Relaxed point defects in Hg2SiTe4 (I-4)

Each is one defect in a periodic cell, named by the atoms that it adds and removes. Nearby atoms may have rearranged, and its site needn't be the most stable one. Unless it was free, the lattice is the bulk crystal's, which may come from another functional.

One Te vacancy (Hg16Si8Te31, charge +2), relaxed in r2SCAN:
55
Lattice="-12.2765 0 0 0 -12.2765 0 -6.1383 -6.1383 12.2732" pbc="T T T"
Si -9.195 -9.212 0.028
Hg -12.199 -6.14 0.008
Si -9.175 -3.069 0.008
Si -3.087 -9.241 0.067
Si -3.104 -3.049 0.063
Te -10.343 -10.857 1.612
Te -4.281 -10.836 1.644
Te -8.01 -7.609 1.591
Te -1.902 -7.595 1.603
Te -10.312 -4.681 1.626
Te -4.247 -4.675 1.644
Te -7.998 -1.471 1.582
Te -1.877 -1.445 1.599
Hg -12.246 -9.229 2.812
Hg -12.337 -3.183 2.856
Hg -6.161 -9.222 2.999
Hg -6.153 -3.073 3.003
Te -10.803 -13.481 4.508
Te -10.835 -7.305 4.487
Te -4.63 -7.318 4.548
Te -4.636 -13.439 4.555
Te -7.762 -11.071 4.58
Te -13.915 -10.925 4.55
Te -13.844 -4.919 4.565
Te -7.678 -4.908 4.579
Si -12.712 -12.639 5.778
Hg -8.822 -8.752 5.753
Hg -3.174 -3.089 6.05
Hg -9.294 -3.103 6.092
Si -6.167 -12.252 6.185
Hg -3.192 -9.082 6.235
Si -12.303 -6.134 6.181
Si -6.096 -6.067 6.189
Te -7.343 -13.925 7.693
Te -13.496 -13.847 7.764
Te -5.002 -10.668 7.779
Te -13.402 -7.81 7.751
Te -7.276 -7.639 7.807
Te -4.857 -4.56 7.799
Te -11.108 -4.549 7.756
Hg -15.425 -12.252 9.209
Hg -15.248 -6.182 9.188
Hg -9.255 -6.127 9.211
Hg -8.748 -12.561 9.686
Te -13.771 -16.516 10.692
Te -7.677 -16.548 10.722
Te -16.912 -14.171 10.699
Te -10.77 -14.148 10.717
Te -13.783 -10.424 10.659
Te -16.864 -7.997 10.682
Te -10.778 -8.039 10.673
Te -7.595 -10.314 10.757
Hg -12.26 -6.141 12.209
Hg -6.116 -6.137 12.218
Hg -12.275 -12.232 12.263

One Te vacancy (Hg16Si8Te31, charge -2), relaxed in r2SCAN:
55
Lattice="-12.2765 0 0 0 -12.2765 0 -6.1383 -6.1383 12.2732" pbc="T T T"
Si -9.171 -9.175 0.001
Si -9.126 -3.034 0
Si -3.037 -3.032 0.048
Te -10.373 -10.744 1.597
Te -4.271 -10.667 1.56
Te -7.948 -7.601 1.559
Te -1.778 -7.552 1.58
Te -10.282 -4.641 1.599
Te -4.25 -4.647 1.6
Te -1.849 -1.467 1.645
Te -7.949 -1.432 1.575
Hg -12.242 -3.127 3
Hg -6.176 -3.116 3.042
Hg -12.252 -9.133 3.13
Hg -6.257 -9.28 3.17
Te -14.049 -11.055 4.298
Te -10.823 -13.455 4.489
Te -4.57 -13.538 4.525
Te -4.654 -7.29 4.529
Te -13.679 -5.086 4.548
Te -7.761 -11.108 4.64
Te -7.737 -4.924 4.611
Te -10.571 -7.955 5.134
Si -12.41 -12.06 5.959
Hg -3.07 -9.174 6.002
Hg -15.224 -3.096 6.05
Hg -9.167 -15.19 6.103
Si -6.139 -12.322 6.109
Si -12.172 -6.291 6.215
Si -6.134 -6.117 6.22
Hg -10.757 -10.387 6.937
Te -13.398 -13.738 7.624
Te -4.924 -10.688 7.65
Te -7.275 -7.728 7.72
Te -11.054 -4.569 7.704
Te -4.841 -4.497 7.691
Te -7.34 -13.773 7.784
Te -13.503 -7.794 7.776
Hg -9.325 -11.667 8.857
Hg -15.328 -12.261 9.071
Hg -9.127 -6.144 9.068
Hg -15.326 -6.11 9.192
Te -10.539 -13.965 10.558
Te -13.748 -10.412 10.648
Te -13.746 -16.486 10.661
Te -7.641 -16.531 10.698
Te -16.858 -14.109 10.654
Te -16.857 -7.977 10.693
Te -10.702 -7.978 10.676
Te -7.564 -10.299 10.778
Hg -12.203 -18.368 12.212
Hg -12.202 -12.326 12.151
Hg -18.335 -12.222 12.21
Hg -18.401 -18.381 12.259
Si -9.168 -15.246 12.252

One Te vacancy (Hg16Si8Te31, charge +1, atomic moments summing to 0.5 μB), relaxed in r2SCAN:
55
Lattice="-12.2765 0 0 0 -12.2765 0 -6.1383 -6.1383 12.2732" pbc="T T T"
Si -9.218 -9.21 0.026
Si -3.09 -9.242 0.047
Hg -12.201 -6.153 0.012
Si -9.188 -3.078 0.012
Si -3.107 -3.048 0.05
Te -10.38 -10.825 1.62
Te -4.286 -10.835 1.621
Te -8.012 -7.612 1.586
Te -1.887 -7.618 1.583
Te -10.36 -4.659 1.629
Te -4.252 -4.677 1.629
Te -8.01 -1.484 1.592
Te -1.874 -1.465 1.593
Hg -12.362 -9.323 2.951
Hg -6.151 -9.217 2.993
Hg -12.311 -3.111 2.994
Hg -6.162 -3.092 3.01
Te -10.82 -13.454 4.522
Te -13.938 -11.074 4.534
Te -10.869 -7.331 4.474
Te -4.629 -7.327 4.549
Te -4.639 -13.468 4.557
Te -7.741 -11.075 4.563
Te -13.867 -4.933 4.556
Te -7.696 -4.923 4.587
Hg -8.855 -8.78 5.73
Hg -9.304 -3.035 6.024
Hg -3.102 -15.323 6.11
Si -12.368 -12.255 6.129
Hg -3.088 -9.158 6.103
Si -6.147 -12.241 6.181
Si -12.316 -6.133 6.171
Si -6.108 -6.091 6.185
Te -13.492 -13.856 7.743
Te -7.335 -13.912 7.681
Te -4.962 -10.655 7.75
Te -13.413 -7.803 7.741
Te -11.105 -4.539 7.719
Te -7.309 -7.665 7.791
Te -4.875 -4.567 7.779
Hg -15.388 -12.294 9.139
Hg -15.268 -6.18 9.17
Hg -9.28 -6.124 9.183
Hg -8.759 -12.562 9.67
Te -7.685 -16.56 10.703
Te -13.79 -16.533 10.703
Te -16.916 -14.165 10.683
Te -10.783 -14.154 10.698
Te -13.804 -10.425 10.655
Te -7.6 -10.321 10.746
Te -16.869 -7.994 10.686
Te -10.789 -8.045 10.661
Hg -12.287 -12.234 12.248
Hg -12.288 -6.166 12.213
Hg -6.12 -6.134 12.23

One Te vacancy (Hg16Si8Te31, charge -1, atomic moments summing to 0.6 μB), relaxed in r2SCAN:
55
Lattice="-12.2765 0 0 0 -12.2765 0 -6.1383 -6.1383 12.2732" pbc="T T T"
Si -9.181 -9.164 0
Si -3.071 -3.021 0.038
Te -10.371 -10.754 1.59
Te -4.261 -10.672 1.586
Te -7.971 -7.586 1.562
Te -1.78 -7.547 1.598
Te -10.309 -4.641 1.579
Te -4.253 -4.644 1.599
Te -1.852 -1.453 1.617
Te -7.964 -1.428 1.573
Hg -12.285 -3.142 2.96
Hg -6.173 -3.093 3.033
Hg -6.258 -9.258 3.148
Hg -12.208 -9.115 3.083
Te -13.948 -11.043 4.406
Te -10.798 -13.488 4.472
Te -4.548 -13.524 4.531
Te -4.644 -7.296 4.531
Te -7.759 -11.101 4.615
Te -13.688 -5.06 4.566
Te -7.724 -4.934 4.581
Te -10.56 -7.927 5.118
Si -12.338 -12.167 5.997
Hg -3.087 -9.153 6.04
Hg -9.197 -15.266 6.076
Si -6.137 -12.304 6.086
Hg -15.216 -3.079 6.08
Si -12.178 -6.285 6.219
Si -6.134 -6.115 6.209
Hg -10.614 -10.387 6.881
Te -13.367 -13.753 7.697
Te -7.378 -13.781 7.74
Te -4.938 -10.69 7.656
Te -7.275 -7.727 7.721
Te -11.054 -4.568 7.713
Te -4.853 -4.491 7.693
Te -13.507 -7.772 7.793
Hg -9.256 -11.818 8.889
Hg -15.339 -12.244 9.092
Hg -9.122 -6.141 9.073
Hg -15.339 -6.1 9.213
Te -16.869 -14.105 10.648
Te -10.589 -13.986 10.588
Te -13.755 -10.399 10.645
Te -13.755 -16.479 10.664
Te -7.648 -16.514 10.696
Te -7.616 -10.298 10.729
Te -16.888 -7.982 10.681
Te -10.724 -7.96 10.667
Hg -12.211 -18.351 12.222
Hg -6.126 -18.367 12.236
Hg -12.228 -12.299 12.171
Hg -18.357 -12.224 12.199
Si -9.165 -15.246 12.269
Si -15.281 -9.163 12.263

One Hg vacancy (Hg15Si8Te32, charge -2), relaxed in r2SCAN:
55
Lattice="-12.2765 0 0 0 -12.2765 0 -6.1383 -6.1383 12.2732" pbc="T T T"
Si -9.194 -9.223 0.098
Si -3.087 -3.06 0.081
Te -1.869 -1.422 1.474
Te -10.367 -10.852 1.556
Te -4.249 -10.793 1.578
Te -7.977 -7.578 1.602
Te -1.881 -7.628 1.57
Te -10.385 -4.662 1.606
Te -4.278 -4.698 1.626
Te -8.008 -1.497 1.552
Hg -12.222 -9.263 2.867
Hg -12.374 -3.04 2.865
Hg -6.153 -9.245 2.978
Hg -6.138 -3.052 2.988
Te -10.776 -13.516 4.538
Te -4.589 -13.456 4.547
Te -7.7 -11.091 4.545
Te -13.806 -11.042 4.545
Te -10.778 -7.34 4.546
Te -13.81 -4.934 4.546
Te -4.623 -7.367 4.576
Te -7.676 -4.918 4.57
Hg -9.213 -15.326 6.112
Si -12.279 -12.279 6.146
Hg -15.322 -9.197 6.123
Hg -9.192 -9.172 6.058
Hg -3.065 -3.065 6.069
Si -6.14 -12.277 6.173
Si -12.282 -6.135 6.175
Si -6.144 -6.142 6.183
Te -13.483 -13.856 7.739
Te -11.045 -10.708 7.704
Te -11.057 -4.569 7.745
Te -4.893 -4.583 7.734
Te -7.305 -13.898 7.768
Te -4.95 -10.676 7.75
Te -13.466 -7.713 7.778
Te -7.365 -7.711 7.764
Hg -15.361 -12.263 9.197
Hg -9.212 -12.324 9.177
Hg -15.434 -6.259 9.308
Hg -9.142 -6.046 9.312
Te -13.836 -16.543 10.697
Te -16.866 -14.148 10.725
Te -10.803 -14.138 10.685
Te -13.779 -10.41 10.688
Te -7.717 -10.424 10.71
Te -10.747 -8.019 10.681
Te -7.574 -16.57 10.807
Te -17.001 -7.973 10.829
Si -9.187 -15.353 12.223
Hg -12.268 -12.26 12.237
Hg -6.131 -12.264 12.228
Si -15.382 -9.209 12.232
Hg -12.267 -6.129 12.199

One Hg vacancy (Hg15Si8Te32, charge -1, atomic moments summing to 0.6 μB), relaxed in r2SCAN:
55
Lattice="-12.2765 0 0 0 -12.2765 0 -6.1383 -6.1383 12.2732" pbc="T T T"
Si -3.027 -9.263 0.039
Si -9.196 -9.209 0.095
Te -1.867 -1.396 1.401
Te -8.005 -1.502 1.548
Te -10.328 -10.827 1.605
Te -4.308 -10.79 1.642
Te -1.866 -7.619 1.59
Te -7.95 -7.546 1.562
Te -10.387 -4.657 1.607
Te -4.235 -4.654 1.613
Hg -12.381 -3.028 2.845
Hg -12.233 -9.27 2.882
Hg -6.194 -9.199 3.038
Hg -6.15 -3.064 2.997
Te -10.801 -13.486 4.507
Te -4.58 -13.473 4.533
Te -13.834 -11.036 4.549
Te -10.771 -7.332 4.547
Te -7.713 -11.084 4.551
Te -4.615 -7.334 4.573
Te -13.802 -4.906 4.55
Te -7.688 -4.926 4.551
Hg -9.211 -15.293 6.038
Si -12.302 -12.277 6.143
Hg -15.302 -9.157 6.118
Hg -9.205 -9.159 6.065
Hg -3.085 -3.075 6.104
Si -6.116 -12.25 6.155
Si -12.252 -6.105 6.177
Si -6.151 -6.126 6.182
Te -13.488 -13.864 7.748
Te -7.31 -13.87 7.719
Te -11.071 -10.701 7.7
Te -4.933 -10.656 7.739
Te -11.035 -4.505 7.745
Te -13.466 -7.663 7.776
Te -7.361 -7.706 7.763
Te -4.929 -4.565 7.755
Hg -9.226 -12.316 9.131
Hg -15.397 -12.296 9.191
Hg -15.453 -6.232 9.319
Hg -9.161 -6.021 9.253
Te -10.799 -8.006 10.632
Te -13.84 -16.531 10.692
Te -16.923 -14.178 10.732
Te -10.702 -14.221 10.672
Te -13.763 -10.456 10.676
Te -7.708 -10.423 10.664
Te -16.979 -8.03 10.792
Te -7.556 -16.975 11.18
Hg -12.19 -12.283 12.209
Hg -6.127 -12.239 12.222
Si -15.35 -9.227 12.233
Hg -12.279 -6.117 12.204
Si -9.245 -9.191 12.262

One Si vacancy (Hg16Si7Te32, charge -4), relaxed in r2SCAN:
55
Lattice="-12.2765 0 0 0 -12.2765 0 -6.1383 -6.1383 12.2732" pbc="T T T"
Hg -12.283 -12.257 0.019
Si -9.228 -9.248 0.041
Si -3.1 -9.195 0.029
Si -9.189 -3.067 0.039
Si -3.059 -3.037 0.033
Te -4.236 -10.805 1.644
Te -7.976 -7.65 1.57
Te -1.861 -7.635 1.59
Te -10.37 -4.674 1.612
Te -4.281 -4.644 1.591
Te -7.992 -1.476 1.611
Te -1.858 -1.504 1.641
Te -10.415 -10.792 1.664
Hg -6.188 -9.293 3.067
Hg -6.108 -3.02 3.082
Hg -12.499 -9.362 3.181
Hg -12.102 -2.983 3.152
Te -10.763 -7.325 4.52
Te -13.833 -4.951 4.527
Te -4.566 -13.461 4.597
Te -7.743 -11.08 4.605
Te -4.638 -7.354 4.562
Te -7.661 -4.942 4.556
Te -10.98 -13.35 4.721
Te -13.59 -11.245 4.806
Hg -9.218 -15.151 5.8
Hg -3.054 -9.387 5.819
Si -12.285 -6.144 6.149
Hg -15.152 -15.305 6.224
Si -6.154 -12.282 6.181
Hg -9.347 -9.165 6.25
Si -6.131 -6.131 6.182
Te -11.082 -10.723 7.648
Te -7.333 -13.887 7.742
Te -13.44 -13.783 7.706
Te -4.962 -10.692 7.736
Te -13.454 -7.779 7.709
Te -11.092 -4.505 7.663
Te -4.926 -4.528 7.713
Te -7.298 -7.723 7.764
Hg -15.391 -12.475 9.026
Hg -9.217 -12.107 9.005
Hg -9.307 -6.162 9.057
Hg -15.274 -6.129 9.06
Te -10.704 -14.1 10.646
Te -7.739 -16.597 10.701
Te -13.788 -16.52 10.687
Te -13.894 -10.443 10.655
Te -7.624 -10.371 10.739
Te -10.784 -8.033 10.679
Te -16.849 -7.95 10.713
Te -16.964 -14.191 10.758
Hg -12.273 -12.253 12.148
Hg -12.256 -6.117 12.22
Hg -6.134 -12.252 12.266

One Si vacancy (Hg16Si7Te32, charge -2), relaxed in r2SCAN:
55
Lattice="-12.2765 0 0 0 -12.2765 0 -6.1383 -6.1383 12.2732" pbc="T T T"
Si -3.129 -9.217 0.027
Si -9.245 -3.09 0.039
Si -9.274 -9.238 0.078
Te -4.281 -4.692 1.545
Te -1.897 -1.549 1.496
Te -4.31 -10.857 1.574
Te -8.035 -7.633 1.618
Te -10.484 -4.697 1.552
Te -8.002 -1.522 1.62
Te -10.455 -10.812 1.674
Te -1.851 -7.736 1.651
Hg -6.156 -9.245 3.012
Hg -6.031 -3.024 3.05
Hg -12.262 -3.024 3.085
Hg -12.428 -9.347 3.361
Te -10.728 -13.481 4.434
Te -10.738 -7.218 4.534
Te -7.584 -4.978 4.492
Te -4.501 -13.416 4.604
Te -7.725 -11.053 4.599
Te -4.54 -7.463 4.604
Te -13.868 -4.904 4.551
Te -12.971 -11.203 5.474
Hg -9.222 -3.018 5.816
Hg -15.118 -9.372 6.019
Hg -9.173 -9.055 6.095
Si -6.076 -6.171 6.138
Si -6.128 -12.26 6.172
Si -12.267 -6.028 6.163
Hg -15.138 -15.248 6.275
Te -11.248 -10.373 7.638
Te -7.386 -13.89 7.679
Te -4.92 -10.71 7.742
Te -4.958 -4.502 7.669
Te -11.025 -4.422 7.665
Te -13.38 -13.835 7.841
Te -7.28 -7.715 7.773
Te -13.46 -7.542 7.805
Hg -9.437 -12.276 8.784
Hg -15.389 -12.472 9.086
Hg -9.264 -6.119 9.066
Hg -15.43 -6.049 9.196
Te -7.779 -10.517 10.579
Te -10.799 -8.031 10.583
Te -7.739 -16.559 10.681
Te -13.837 -16.52 10.724
Te -16.974 -14.207 10.737
Te -10.797 -14.123 10.659
Te -13.913 -10.441 10.67
Te -16.917 -7.988 10.701
Hg -6.151 -18.366 12.24
Hg -12.347 -12.272 12.189
Hg -6.246 -12.304 12.207
Si -9.246 -9.255 12.198
Hg -12.378 -6.202 12.188

One Si vacancy (Hg16Si7Te32, charge -3, atomic moments summing to 0.6 μB), relaxed in r2SCAN:
55
Lattice="-12.2765 0 0 0 -12.2765 0 -6.1383 -6.1383 12.2732" pbc="T T T"
Si -3.113 -9.206 0.025
Si -9.213 -3.077 0.043
Si -9.246 -9.239 0.05
Te -4.272 -10.824 1.616
Te -1.863 -7.673 1.611
Te -8.005 -7.636 1.589
Te -10.423 -4.677 1.595
Te -4.282 -4.663 1.575
Te -8 -1.491 1.62
Te -1.86 -1.52 1.571
Te -10.43 -10.792 1.663
Hg -6.18 -9.264 3.036
Hg -12.207 -3.019 3.132
Hg -6.071 -3.015 3.068
Hg -12.522 -9.388 3.243
Te -10.831 -13.413 4.547
Te -10.761 -7.297 4.523
Te -13.855 -4.936 4.546
Te -7.633 -4.944 4.528
Te -4.527 -13.431 4.603
Te -7.735 -11.071 4.601
Te -4.601 -7.394 4.575
Te -13.279 -11.23 5.167
Hg -9.241 -2.947 5.836
Hg -2.981 -9.398 5.86
Si -6.141 -12.271 6.179
Hg -9.281 -9.15 6.174
Si -12.265 -6.093 6.153
Si -6.115 -6.145 6.159
Hg -15.14 -15.269 6.254
Te -7.351 -13.907 7.709
Te -4.956 -10.698 7.746
Te -11.156 -10.537 7.706
Te -13.451 -7.667 7.744
Te -11.06 -4.462 7.668
Te -4.932 -4.526 7.696
Te -13.4 -13.793 7.767
Te -7.308 -7.718 7.757
Hg -9.303 -12.208 8.872
Hg -15.39 -12.459 9.043
Hg -15.326 -6.098 9.128
Hg -9.286 -6.136 9.067
Te -10.788 -8.023 10.647
Te -7.733 -16.573 10.687
Te -13.801 -16.518 10.706
Te -16.963 -14.192 10.737
Te -10.744 -14.111 10.651
Te -13.9 -10.44 10.664
Te -7.7 -10.446 10.673
Te -16.875 -7.966 10.705
Hg -12.306 -12.263 12.166
Hg -6.175 -12.274 12.242
Hg -12.316 -6.163 12.208
Hg -6.132 -18.373 12.257
Si -9.217 -9.209 12.263

One Si vacancy (Hg16Si7Te32, charge -1, atomic moments summing to 0.6 μB), loosely relaxed in r2SCAN:
55
Lattice="-12.2765 0 0 0 -12.2765 0 -6.1383 -6.1383 12.2732" pbc="T T T"
Si -3.11 -9.213 0.037
Si -9.238 -3.099 0.026
Si -9.27 -9.216 0.082
Te -10.476 -4.719 1.529
Te -4.258 -10.849 1.625
Te -1.871 -7.674 1.637
Te -8.014 -7.624 1.613
Te -4.264 -4.674 1.591
Te -1.835 -1.545 1.571
Te -10.468 -10.786 1.683
Te -8.047 -1.535 1.659
Hg -6.157 -9.252 2.992
Hg -12.183 -3.054 3.102
Hg -6 -2.975 3.054
Hg -12.428 -9.258 3.251
Te -10.758 -7.222 4.516
Te -7.545 -4.998 4.455
Te -13.857 -4.901 4.535
Te -4.469 -13.394 4.61
Te -7.727 -11.069 4.58
Te -4.55 -7.426 4.572
Te -10.763 -13.564 4.674
Te -13.145 -11.051 5.33
Hg -9.131 -3.16 5.871
Hg -15.213 -9.242 6.061
Hg -9.215 -9.075 6.059
Si -6.088 -6.182 6.147
Si -6.111 -12.242 6.159
Si -12.291 -6.052 6.16
Hg -15.169 -15.275 6.261
Te -11.356 -10.432 7.502
Te -7.356 -13.865 7.687
Te -4.892 -10.695 7.743
Te -10.997 -4.489 7.685
Te -4.993 -4.497 7.677
Te -13.322 -13.969 7.811
Te -7.309 -7.751 7.754
Te -13.498 -7.552 7.814
Hg -9.496 -12.296 8.688
Hg -15.303 -12.474 8.972
Hg -9.247 -6.158 9.127
Hg -15.482 -6.052 9.197
Te -7.836 -10.514 10.575
Te -7.713 -16.551 10.696
Te -16.924 -14.172 10.704
Te -10.781 -14.132 10.682
Te -13.887 -10.431 10.655
Te -16.936 -7.997 10.707
Te -10.796 -8.014 10.68
Te -13.848 -16.56 10.76
Hg -6.148 -18.363 12.247
Hg -6.259 -12.297 12.151
Hg -12.322 -12.249 12.174
Si -9.218 -9.23 12.263
Hg -12.348 -6.174 12.259

One interstitial Te atom (Hg16Si8Te33, charge -2), loosely relaxed in r2SCAN:
57
Lattice="-12.2765 0 0 0 -12.2765 0 -6.1383 -6.1383 12.2732" pbc="T T T"
Si -9.164 -9.236 0.003
Si -3.162 -9.222 0.007
Si -2.612 -3.236 0.118
Hg -0.096 -12.272 0.152
Si -8.97 -2.942 0.181
Te -12.486 -4.055 0.967
Te -1.907 -7.588 1.414
Te -8.083 -7.534 1.529
Te -7.741 -1.182 1.508
Te -10.386 -10.753 1.638
Te -4.426 -10.679 1.61
Te -4.193 -4.682 1.627
Te -2.194 -1.097 1.719
Te -9.696 -4.337 2.072
Hg -12.338 -9.117 2.926
Hg -6.03 -2.958 2.861
Hg -6.297 -9.097 3.038
Hg -12.926 -2.734 3.461
Te -7.527 -4.948 4.448
Te -10.799 -13.539 4.519
Te -13.882 -11.011 4.451
Te -7.732 -11.076 4.578
Te -4.582 -7.413 4.583
Te -10.812 -7.273 4.562
Te -4.572 -13.475 4.657
Te -14.015 -4.973 4.776
Hg -9.207 -3.232 5.953
Si -12.341 -12.242 6.058
Hg -9.265 -9.159 6.084
Si -6.18 -12.287 6.186
Hg -15.314 -9.252 6.158
Si -6.1 -6.174 6.18
Hg -3.215 -15.344 6.347
Si -12.335 -6.152 6.253
Te -7.372 -13.993 7.633
Te -11.167 -10.688 7.633
Te -13.477 -13.803 7.727
Te -7.319 -7.779 7.718
Te -11.037 -4.575 7.746
Te -4.968 -10.686 7.76
Te -13.458 -7.765 7.841
Te -4.983 -4.677 7.88
Hg -9.459 -12.563 8.899
Hg -15.307 -12.173 9.201
Hg -9.183 -6.21 9.189
Hg -15.41 -6.304 9.366
Te -7.96 -10.576 10.124
Te -16.798 -14.242 10.543
Te -13.803 -16.562 10.624
Te -7.705 -16.545 10.72
Te -10.904 -14.201 10.679
Te -13.729 -10.303 10.689
Te -10.508 -8.149 10.738
Te -16.921 -8.061 10.929
Hg -6.349 -12.467 11.614
Hg -12.025 -6.155 11.983
Hg -12.225 -12.178 12.259

One interstitial Te atom (Hg16Si8Te33, charge -1, atomic moments summing to 0.5 μB), loosely relaxed in r2SCAN:
57
Lattice="-12.2765 0 0 0 -12.2765 0 -6.1383 -6.1383 12.2732" pbc="T T T"
Si -3.17 -9.257 0.012
Hg -6.085 -6.057 0.001
Hg -12.293 -12.256 0.068
Si -2.779 -3.168 0.056
Si -8.944 -2.901 0.13
Te -12.324 -4.236 0.955
Te -1.929 -7.622 1.434
Te -8.095 -7.539 1.525
Te -10.382 -10.76 1.631
Te -4.403 -10.71 1.643
Te -4.198 -4.663 1.632
Te -7.746 -1.218 1.565
Te -2.11 -1.153 1.629
Te -9.768 -4.269 2.054
Hg -12.322 -9.118 2.933
Hg -6.308 -9.122 3.019
Hg -6.04 -2.999 2.972
Hg -12.879 -2.73 3.443
Te -10.779 -13.511 4.544
Te -13.855 -11.025 4.455
Te -4.605 -7.393 4.544
Te -10.805 -7.265 4.55
Te -7.563 -4.92 4.542
Te -7.742 -11.069 4.585
Te -4.573 -13.451 4.656
Te -14.004 -4.963 4.727
Si -12.324 -12.227 6.088
Hg -3.065 -9.241 6.106
Hg -9.257 -9.14 6.077
Hg -9.23 -3.166 6.051
Si -6.181 -12.267 6.194
Si -6.093 -6.181 6.181
Si -12.339 -6.143 6.229
Hg -3.17 -15.33 6.305
Te -7.365 -13.941 7.696
Te -13.463 -13.798 7.74
Te -11.152 -10.65 7.657
Te -7.326 -7.764 7.729
Te -4.972 -10.661 7.756
Te -13.484 -7.767 7.792
Te -11.074 -4.574 7.76
Te -4.983 -4.641 7.841
Hg -9.478 -12.523 8.94
Hg -15.318 -12.162 9.174
Hg -9.204 -6.204 9.178
Hg -15.409 -6.276 9.305
Te -7.925 -10.562 10.254
Te -16.769 -14.292 10.484
Te -13.792 -16.594 10.637
Te -7.714 -16.557 10.707
Te -10.903 -14.208 10.693
Te -13.722 -10.329 10.687
Te -10.613 -8.109 10.708
Te -16.897 -8.067 10.878
Hg -6.367 -12.656 11.634
Hg -12.064 -6.136 12.068
Si -15.301 -15.385 12.264

One interstitial Hg atom (Hg17Si8Te32, charge +2), relaxed in r2SCAN:
57
Lattice="-12.2765 0 0 0 -12.2765 0 -6.1383 -6.1383 12.2732" pbc="T T T"
Si -9.242 -9.232 0.016
Si -3.097 -9.245 0.01
Si -9.192 -3.049 0.009
Te -1.549 -7.788 1.432
Te -4.604 -4.472 1.42
Te -10.378 -10.856 1.609
Te -4.238 -10.835 1.626
Te -8.068 -7.61 1.581
Te -10.33 -4.672 1.616
Te -1.89 -1.455 1.604
Te -8.021 -1.425 1.555
Hg -6.305 -9.386 2.823
Hg -12.138 -2.923 2.837
Hg -3.07 -6.109 3.073
Hg -12.143 -9.356 3.221
Hg -6.306 -2.909 3.231
Te -10.696 -13.459 4.583
Te -4.59 -13.415 4.578
Te -13.834 -11.134 4.582
Te -7.737 -11.093 4.584
Te -10.724 -7.32 4.562
Te -7.699 -4.958 4.555
Te -4.754 -7.642 4.716
Te -13.657 -4.636 4.738
Hg -9.178 -9.179 6.132
Hg -9.208 -3.07 6.128
Si -12.247 -12.292 6.198
Si -6.167 -12.263 6.194
Si -12.259 -6.195 6.215
Si -6.144 -6.1 6.199
Hg -3.153 -15.178 6.265
Hg -15.238 -9.338 6.255
Te -11.067 -10.661 7.741
Te -11.078 -4.571 7.749
Te -13.414 -13.864 7.825
Te -7.325 -13.895 7.766
Te -4.973 -10.699 7.788
Te -13.461 -7.754 7.809
Te -7.309 -7.717 7.774
Te -4.928 -4.54 7.769
Hg -15.364 -12.298 9.149
Hg -9.212 -12.282 9.114
Hg -15.35 -6.145 9.199
Hg -9.206 -6.148 9.159
Te -16.907 -14.18 10.643
Te -13.835 -10.381 10.633
Te -13.805 -16.528 10.685
Te -7.679 -16.549 10.679
Te -10.74 -14.161 10.66
Te -7.689 -10.394 10.667
Te -16.911 -8.009 10.684
Te -10.752 -8.001 10.664
Hg -12.455 -12.412 12.032
Hg -18.236 -12.124 12.064
Hg -12.266 -6.125 12.182
Hg -6.127 -6.117 12.207
Si -9.188 -9.168 12.272

One interstitial Si atom (Hg16Si9Te32, charge +4), relaxed in r2SCAN:
57
Lattice="-12.2765 0 0 0 -12.2765 0 -6.1383 -6.1383 12.2732" pbc="T T T"
Si -9.266 -9.239 0.026
Si -3.187 -9.208 0.042
Si -2.971 -3.07 0.03
Si -9.174 -3.037 0.024
Te -10.422 -10.86 1.602
Te -4.237 -10.865 1.629
Te -1.653 -7.661 1.576
Te -8.111 -7.626 1.625
Te -4.482 -4.597 1.578
Te -7.98 -1.417 1.551
Te -1.896 -1.429 1.604
Te -10.3 -4.657 1.653
Hg -6.357 -9.476 2.716
Hg -12.108 -2.854 2.754
Si -3.057 -6.134 3.091
Hg -12.094 -9.37 3.307
Hg -6.351 -2.88 3.311
Te -4.594 -13.369 4.542
Te -13.825 -11.172 4.543
Te -7.717 -4.962 4.547
Te -10.678 -13.5 4.589
Te -7.761 -11.064 4.597
Te -4.622 -7.538 4.576
Te -10.695 -7.318 4.569
Te -13.785 -4.749 4.613
Si -12.237 -12.311 6.177
Si -6.178 -12.245 6.178
Hg -9.168 -9.17 6.181
Si -12.3 -6.281 6.194
Si -6.097 -6.015 6.164
Hg -9.205 -3.082 6.162
Hg -3.232 -15.094 6.288
Hg -15.169 -9.426 6.277
Te -11.085 -10.669 7.739
Te -7.229 -7.679 7.726
Te -11.149 -4.597 7.701
Te -13.43 -13.891 7.788
Te -7.306 -13.893 7.766
Te -4.965 -10.669 7.758
Te -13.493 -7.781 7.83
Te -4.906 -4.514 7.786
Hg -15.357 -12.287 9.145
Hg -9.214 -12.289 9.062
Hg -9.205 -6.147 9.14
Hg -15.351 -6.141 9.255
Te -7.672 -10.411 10.649
Te -13.804 -16.509 10.694
Te -7.722 -16.483 10.731
Te -16.929 -14.167 10.661
Te -10.767 -14.138 10.653
Te -13.805 -10.387 10.664
Te -10.715 -8.069 10.704
Te -16.916 -8.023 10.693
Hg -12.556 -12.496 12.021
Hg -18.118 -12.016 12.011
Hg -12.254 -6.143 12.132
Hg -6.141 -6.104 12.167
